Relaxed surfaces of K2ZnF4 (I4/mmm)

Miller indices refer to the conventional cell with roughly a = 4.1 Å, c = 13.1 Å. A slab's termination, or an adsorbate's site, needn't be the most stable one. Unless it was free, the lattice is the bulk crystal's, which may come from another functional.

A (110) slab (16 F, 8 K and 4 Zn atoms), relaxed in r2SCAN+rVV10:
28
Lattice="5.6932 0 0 -2.8466 6.4846 0 0 0 26.9464" pbc="T T F"
F 1.586 0 8.013
Zn 0.121 0 9.229
K 2.781 1.939 9.214
K -0.065 4.545 9.214
F -0.139 1.957 9.262
F 2.708 4.528 9.262
F 4.17 0 10.445
F 1.354 0 10.801
Zn 2.907 0 12.041
F 2.893 2.018 12.048
F 0.047 4.467 12.048
K 0.012 1.892 12.068
K 2.859 4.593 12.068
F 4.386 0 13.385
F 1.54 0 13.562
Zn 0.06 0 14.906
K 2.859 1.892 14.879
F 0.047 2.018 14.898
F 2.893 4.467 14.898
K 0.012 4.593 14.879
F 4.2 0 16.145
F 1.323 0 16.502
Zn 2.968 0 17.717
K -0.065 1.939 17.732
F 2.708 1.957 17.684
F -0.139 4.528 17.684
K 2.781 4.545 17.732
F 4.433 0 18.934

A (110) slab (24 F, 12 K and 6 Zn atoms), relaxed in r2SCAN+rVV10 with the first 16 atoms held:
42
Lattice="5.6932 0 0 -2.8466 6.4846 0 0 0 32.6396" pbc="T T F"
F 1.423 0 13.473
F 4.27 0 13.473
Zn 0 0 14.897
K 2.847 1.884 14.897
F 0 2.02 14.897
F 2.847 4.465 14.897
K 0 4.601 14.897
F 1.423 0 16.32
F 4.27 0 16.32
Zn 2.847 0 17.743
K 0 1.884 17.743
F 2.847 2.02 17.743
F 0 4.465 17.743
K 2.847 4.601 17.743
F 1.423 0 19.166
F 4.27 0 19.166
F 1.545 0 7.989
Zn 0.081 0 9.21
K 2.742 1.935 9.208
F -0.19 1.953 9.245
K -0.104 4.55 9.208
F 2.656 4.532 9.245
F 4.153 0 10.477
F 1.333 0 10.759
Zn 2.855 0 12.039
F 2.862 2.019 12.047
F 0.015 4.466 12.047
K -0.041 1.883 12.065
K 2.806 4.602 12.065
Zn 0.008 0 20.601
K 2.806 1.883 20.575
F 0.015 2.019 20.593
F 2.862 4.466 20.593
K -0.041 4.602 20.575
F 4.179 0 21.88
F 1.306 0 22.163
Zn 2.927 0 23.429
K -0.104 1.935 23.432
F 2.656 1.953 23.395
F -0.19 4.532 23.395
K 2.742 4.55 23.432
F 4.391 0 24.651
